Relaxed crystal structures

Y3Au2Ga9 (Immm), relaxed in r2SCAN:
{"group": "Immm", "cell": {"a": 4.201, "b": 10.198, "c": 12.31}, "sites": [["Y", "2a", 0, 0, 0], ["Y", "4i", 0, 0, 0.3223], ["Au", "4h", 0, 0.2217, 0.5], ["Ga", "2d", 0.5, 0, 0.5], ["Ga", "8l", 0, 0.274, 0.138], ["Ga", "8l", 0, 0.378, 0.3325]]}

Cs3RbAu4 (Im-3m), relaxed in r2SCAN:
{"group": "Im-3m", "cell": {"a": 8.469}, "sites": [["Rb", "2a", 0, 0, 0], ["Cs", "6b", 0, 0.5, 0.5], ["Au", "8c", 0.25, 0.25, 0.25]]}

Cs3RbAu4 (Pm-3m), relaxed in r2SCAN:
{"group": "Pm-3m", "cell": {"a": 7.201}, "sites": [["Rb", "1a", 0, 0, 0], ["Cs", "3c", 0, 0.5, 0.5], ["Au", "1b", 0.5, 0.5, 0.5], ["Au", "3d", 0.5, 0, 0]]}

Cs4AuSn3 (I-4), relaxed in r2SCAN:
{"group": "I-4", "cell": {"a": 12.045, "c": 19.783}, "sites": [["Au", "8g", 0.0677, 0.8977, 0.0514], ["Sn", "8g", 0.0607, 0.6067, 0.6973], ["Sn", "8g", 0.8947, 0.0633, 0.447], ["Sn", "8g", 0.8952, 0.4365, 0.3025], ["Cs", "8g", 0.8651, 0.2388, 0.8782], ["Cs", "8g", 0.2549, 0.8541, 0.6212], ["Cs", "8g", 0.3643, 0.8888, 0.0005], ["Cs", "8g", 0.3829, 0.62, 0.7462]]}

Cs3Au3Bi2 (R-3m), relaxed in HSEsol:
{"group": "R-3m", "cell": {"a": 6.74, "c": 22.54}, "sites": [["Cs", "6c", 0, 0, 0.0814], ["Cs", "3b", 0, 0, 0.5], ["Au", "9e", 0.5, 0, 0], ["Bi", "6c", 0, 0, 0.2491]]}

Cs3NaAu2Bi2 (C2/m), relaxed in HSEsol:
{"group": "C2/m", "cell": {"a": 11.336, "b": 6.997, "c": 8.406, "beta": 109.41}, "sites": [["Cs", "4i", 0.1068, 0, 0.2606], ["Cs", "2d", 0, 0.5, 0.5], ["Na", "2b", 0, 0.5, 0], ["Au", "4e", 0.25, 0.25, 0], ["Bi", "4i", 0.2319, 0, 0.7441]]}

CsRb2Au3Bi2 (R-3m), relaxed in r2SCAN:
{"group": "R-3m", "cell": {"a": 6.634, "c": 22.381}, "sites": [["Rb", "6c", 0, 0, 0.0784], ["Cs", "3b", 0, 0, 0.5], ["Au", "9e", 0.5, 0, 0], ["Bi", "6c", 0, 0, 0.245]]}

Cs3Ag2AuBi2 (C2/m), relaxed in HSEsol:
{"group": "C2/m", "cell": {"a": 11.777, "b": 6.595, "c": 8.69, "beta": 117.92}, "sites": [["Cs", "4i", 0.0799, 0, 0.2514], ["Cs", "2d", 0, 0.5, 0.5], ["Au", "2b", 0, 0.5, 0], ["Ag", "4e", 0.25, 0.25, 0], ["Bi", "4i", 0.2505, 0, 0.7462]]}

Cs2Au2CdBi2 (C2/m), relaxed in HSEsol:
{"group": "C2/m", "cell": {"a": 10.291, "b": 7.417, "c": 8.794, "beta": 111.06}, "sites": [["Cs", "4i", 0.1513, 0, 0.2886], ["Cd", "2b", 0, 0.5, 0], ["Au", "4e", 0.25, 0.25, 0], ["Bi", "4i", 0.2331, 0, 0.7671]]}

Cs2Au2HgBi2 (C2/m), relaxed in HSEsol:
{"group": "C2/m", "cell": {"a": 10.87, "b": 7.329, "c": 8.742, "beta": 113.55}, "sites": [["Cs", "4i", 0.1293, 0, 0.2737], ["Hg", "2b", 0, 0.5, 0], ["Au", "4e", 0.25, 0.25, 0], ["Bi", "4i", 0.238, 0, 0.7655]]}

Cs2Au2HgBi2 (C2/m), relaxed in r2SCAN:
{"group": "C2/m", "cell": {"a": 10.935, "b": 7.488, "c": 8.943, "beta": 117.41}, "sites": [["Cs", "4i", 0.1484, 0, 0.2741], ["Hg", "2b", 0, 0.5, 0], ["Au", "4e", 0.25, 0.25, 0], ["Bi", "4i", 0.221, 0, 0.7611]]}

Cs5Au5HgBi4 (P2/m), relaxed in r2SCAN:
{"group": "P2/m", "cell": {"a": 11.645, "b": 7.027, "c": 8.704, "beta": 116.65}, "sites": [["Cs", "2m", 0.0798, 0, 0.2465], ["Cs", "2n", 0.613, 0.5, 0.2559], ["Cs", "1g", 0.5, 0, 0.5], ["Hg", "1d", 0.5, 0, 0], ["Au", "1b", 0, 0.5, 0], ["Au", "4o", 0.2621, 0.2432, 0.0138], ["Bi", "2m", 0.2453, 0, 0.7534], ["Bi", "2n", 0.7458, 0.5, 0.7567]]}

Cs5Au5HgBi4 (P2/c), relaxed in r2SCAN:
{"group": "P2/c", "cell": {"a": 8.512, "b": 7.273, "c": 21.815, "beta": 110.37}, "sites": [["Cs", "2e", 0, 0.3946, 0.25], ["Cs", "4g", 0.1685, 0.4013, 0.4598], ["Cs", "4g", 0.3646, 0.098, 0.8089], ["Au", "2a", 0, 0, 0], ["Au", "4g", 0.2386, 0.1559, 0.1274], ["Au", "4g", 0.2418, 0.3568, 0.634], ["Hg", "2f", 0.5, 0.4008, 0.25], ["Bi", "4g", 0.0007, 0.1001, 0.6235], ["Bi", "4g", 0.4801, 0.3991, 0.1204]]}

Cs5Au5HgBi4 (P2/m), relaxed in r2SCAN:
{"group": "P2/m", "cell": {"a": 11.496, "b": 7.18, "c": 8.491, "beta": 114.52}, "sites": [["Cs", "2m", 0.1128, 0, 0.2419], ["Cs", "2n", 0.5846, 0.5, 0.2616], ["Cs", "1f", 0, 0.5, 0.5], ["Hg", "1d", 0.5, 0, 0], ["Au", "1b", 0, 0.5, 0], ["Au", "4o", 0.2393, 0.261, -0.0231], ["Bi", "2m", 0.245, 0, 0.7443], ["Bi", "2n", 0.7513, 0.5, 0.7664]]}

Cs5Au5HgBi4 (C2/m), relaxed in r2SCAN:
{"group": "C2/m", "cell": {"a": 12.072, "b": 7.2, "c": 17.116, "beta": 122.61}, "sites": [["Cs", "4i", 0.1048, 0, 0.1232], ["Cs", "4i", 0.5164, 0, 0.235], ["Cs", "2c", 0, 0, 0.5], ["Au", "2b", 0, 0.5, 0], ["Au", "4e", 0.25, 0.25, 0], ["Au", "4f", 0.25, 0.25, 0.5], ["Hg", "2d", 0, 0.5, 0.5], ["Bi", "4i", 0.2318, 0, 0.8715], ["Bi", "4i", 0.227, 0, 0.3727]]}
